Relaxed structures: Mo0.5W0.5Se2 on HfSeS

In the stack, the two sheets are strained by up to about 3% to share a cell.

The stack (Hf13Mo8S13Se45W8), relaxed in r2SCAN+rVV10:
87
Lattice="13.2654 0 0 6.6333 11.4878 0 0 0 23.7454" pbc="T T F"
Se 2.041 0.59 6.996
Se 11.735 1.472 6.996
Se 8.163 2.356 6.996
Se 4.592 3.24 6.996
Se 14.286 4.124 6.996
Se 10.715 5.007 6.996
Se 7.143 5.891 6.996
Se 16.837 6.775 6.996
Se 13.266 7.659 6.997
Se 9.695 8.542 6.996
Se 6.124 9.426 6.996
Se 15.817 10.31 6.996
Se 12.246 11.193 6.996
Hf 0 0 8.607
Hf 9.695 0.883 8.607
Hf 6.123 1.767 8.606
Hf 2.551 2.651 8.607
Hf 12.245 3.535 8.607
Hf 8.674 4.419 8.606
Hf 5.102 5.302 8.605
Hf 14.796 6.185 8.607
Hf 11.225 7.07 8.607
Hf 7.653 7.954 8.606
Hf 17.347 8.837 8.607
Hf 13.776 9.72 8.608
Hf 10.205 10.605 8.607
S 7.651 0.294 9.997
S 4.079 1.179 9.997
S 13.775 2.061 10
S 10.204 2.942 9.996
S 6.631 3.829 9.989
S 3.059 4.715 9.995
S 12.757 5.596 9.999
S 9.187 6.478 9.992
S 5.615 7.367 9.992
S 15.306 8.25 9.999
S 11.736 9.13 10
S 8.166 10.016 9.998
S 17.86 10.9 9.999
Se 1.971 1.127 13.421
Se 5.287 1.126 13.421
Se 8.604 1.13 13.424
Se 11.916 1.128 13.417
Se 3.628 3.995 13.424
Se 6.946 4.001 13.432
Se 10.258 4.003 13.422
Se 13.577 4 13.421
Se 5.284 6.869 13.431
Se 8.597 6.873 13.426
Se 11.917 6.874 13.422
Se 15.232 6.868 13.419
Se 6.939 9.741 13.42
Se 10.259 9.744 13.421
Se 13.575 9.742 13.417
Se 16.891 9.742 13.422
Mo 0.304 0.167 15.08
W 3.632 0.173 15.081
Mo 6.939 0.167 15.081
W 10.265 0.173 15.081
W 1.974 3.044 15.081
Mo 5.28 3.038 15.084
W 8.608 3.045 15.083
Mo 11.912 3.039 15.081
Mo 3.621 5.91 15.083
W 6.948 5.917 15.085
Mo 10.254 5.912 15.083
W 13.581 5.917 15.081
W 5.289 8.788 15.082
Mo 8.595 8.784 15.082
W 11.923 8.789 15.081
Mo 15.228 8.782 15.081
Se 1.969 1.128 16.739
Se 5.283 1.127 16.743
Se 8.602 1.128 16.74
Se 11.916 1.127 16.742
Se 3.625 3.998 16.743
Se 6.944 4 16.741
Se 10.258 3.999 16.743
Se 13.576 4 16.74
Se 5.286 6.872 16.74
Se 8.6 6.871 16.743
Se 11.919 6.872 16.739
Se 15.232 6.871 16.743
Se 6.942 9.743 16.743
Se 10.26 9.744 16.74
Se 13.575 9.742 16.743
Se 16.893 9.744 16.74
